Relaxed surfaces of ScGa2 (Cmcm)

Miller indices refer to the conventional cell with roughly a = 4.1 Å, b = 10.1 Å, c = 5.5 Å. A slab's termination, or an adsorbate's site, needn't be the most stable one. Unless it was free, the lattice is the bulk crystal's, which may come from another functional.

A (001) slab (24 Ga and 12 Sc atoms), relaxed in r2SCAN+rVV10:
36
Lattice="5.3143 0 0 2.4754 7.2311 0 0 0 31.5143" pbc="T T F"
Ga 7.373 7.05 7.655
Ga 5.45 2.081 8.634
Ga 3.947 5.755 8.758
Sc 2.695 0.985 8.963
Sc 6.535 4.694 8.959
Ga 3.83 3.544 10.003
Ga 5.323 0.042 10.319
Ga 3.542 1.406 11.619
Sc 1.009 2.515 11.573
Ga 2.173 5.009 11.566
Sc 4.926 6.074 11.612
Ga 3.898 3.619 12.927
Ga 7.751 7.213 13.037
Ga 5.643 2.206 14.344
Sc 2.875 1.138 14.391
Sc 6.772 4.74 14.37
Ga 4.22 5.837 14.376
Ga 3.894 3.61 15.705
Ga 0.001 0.005 15.81
Sc 1.02 2.478 17.123
Ga 2.15 5.009 17.139
Sc 4.912 6.106 17.144
Ga 3.566 1.409 17.171
Ga 3.934 3.634 18.477
Ga 7.786 7.228 18.588
Sc 2.886 1.101 19.942
Ga 5.667 2.209 19.895
Sc 6.758 4.773 19.902
Ga 4.197 5.837 19.948
Ga 3.887 3.573 21.195
Ga 0.065 0.071 21.511
Sc 1.2 2.631 22.552
Sc 5.15 6.153 22.556
Ga 2.423 5.092 22.756
Ga 3.759 1.535 22.88
Ga 4.312 3.797 23.859

A (112) slab (20 Ga and 10 Sc atoms), relaxed in r2SCAN+rVV10:
30
Lattice="5.3143 0 0 -2.4754 9.1082 0 0 0 24.5201" pbc="T T F"
Ga -0.297 4.283 7.545
Ga 0.095 1.684 7.749
Sc 0.289 9.009 7.651
Ga 1.397 6.212 7.84
Ga 3.017 8.193 7.916
Sc 2.444 3.423 8.398
Sc -1.098 6.225 9.563
Ga 3.622 1.414 9.773
Ga -0.021 3.369 10.084
Ga 1.427 7.895 10.085
Ga 1.73 5.329 10.295
Sc 1.053 0.531 10.501
Sc 2.862 3.313 11.837
Ga -0.324 7.626 12.01
Ga 3.895 0.497 12.26
Ga 0 5.051 12.26
Ga 0.324 2.476 12.51
Sc 2.453 6.789 12.683
Sc 1.422 0.463 14.019
Ga 3.584 4.773 14.225
Ga 3.888 2.207 14.435
Ga 0.021 6.733 14.436
Ga 1.693 8.688 14.747
Sc 1.098 3.877 14.957
Sc 2.87 6.679 16.122
Ga 2.298 1.909 16.605
Ga 3.918 3.89 16.68
Ga -0.095 8.418 16.771
Sc -0.289 1.093 16.869
Ga 0.297 5.819 16.975
